Relaxed crystal structures

Li3CoFeO5 (C2), relaxed in r2SCAN+U:
{"group": "C2", "cell": {"a": 4.919, "b": 14.22, "c": 4.992, "beta": 108.63}, "sites": [["Li", "2a", 0, 0, 0], ["Fe", "2a", 0, 0.1914, 0], ["Fe", "2a", 0, 0.404, 0], ["Co", "2a", 0, 0.5994, 0], ["Co", "2a", 0, 0.8012, 0], ["Li", "2b", 0, 0.0973, 0.5], ["Li", "2b", 0, 0.3003, 0.5], ["Li", "2b", 0, 0.5064, 0.5], ["Li", "2b", 0, 0.6926, 0.5], ["Li", "2b", 0, 0.9029, 0.5], ["O", "4c", 0.2549, 0.102, 0.2363], ["O", "4c", 0.2432, 0.3072, 0.2194], ["O", "4c", 0.2185, 0.4975, 0.2252], ["O", "4c", 0.2269, 0.7006, 0.2235], ["O", "4c", 0.2561, 0.8935, 0.2198]]}

Na3Co2Fe2O8 (P2/m), relaxed in r2SCAN+U:
{"group": "P2/m", "cell": {"a": 5.033, "b": 5.826, "c": 5.676, "beta": 108.64}, "sites": [["Fe", "1a", 0, 0, 0], ["Fe", "1b", 0, 0.5, 0], ["Co", "2j", 0.5, 0.2517, 0], ["Na", "2k", 0, 0.2368, 0.5], ["Na", "1h", 0.5, 0.5, 0.5], ["O", "2m", 0.7238, 0, 0.1875], ["O", "2n", 0.7234, 0.5, 0.1975], ["O", "4o", 0.2359, 0.2634, 0.1874]]}

Ba2CoFeO6 (R-3m), relaxed in r2SCAN+U:
{"group": "R-3m", "cell": {"a": 5.647, "c": 27.703}, "sites": [["Ba", "6c", 0, 0, 0.2898], ["Ba", "6c", 0, 0, 0.1249], ["Fe", "3a", 0, 0, 0], ["Co", "6c", 0, 0, 0.4098], ["Fe", "3b", 0, 0, 0.5], ["O", "18h", 0.1463, 0.8537, 0.4578], ["O", "18h", 0.1634, 0.8366, 0.6253]]}

Ba2CoFeO6 (P-3m1), relaxed in r2SCAN+U:
{"group": "P-3m1", "cell": {"a": 5.67, "c": 4.782}, "sites": [["Ba", "2d", "1/3", "2/3", 0.2492], ["Co", "1a", 0, 0, 0], ["Fe", "1b", 0, 0, 0.5], ["O", "6i", 0.1481, 0.8519, 0.7429]]}

Ba2CoFeO6 (C2/m), relaxed in r2SCAN+U:
{"group": "C2/m", "cell": {"a": 9.911, "b": 5.691, "c": 9.713, "beta": 90.89}, "sites": [["Ba", "4i", 0.3324, 0, 0.1278], ["Ba", "4i", 0.3318, 0, 0.6362], ["Co", "4i", 0.0013, 0, 0.2508], ["Fe", "2a", 0, 0, 0], ["Fe", "2c", 0, 0, 0.5], ["O", "4i", 0.1471, 0, 0.3857], ["O", "4i", 0.1524, 0, 0.8697], ["O", "8j", 0.0724, 0.2195, 0.6231], ["O", "8j", 0.0752, 0.229, 0.1417]]}
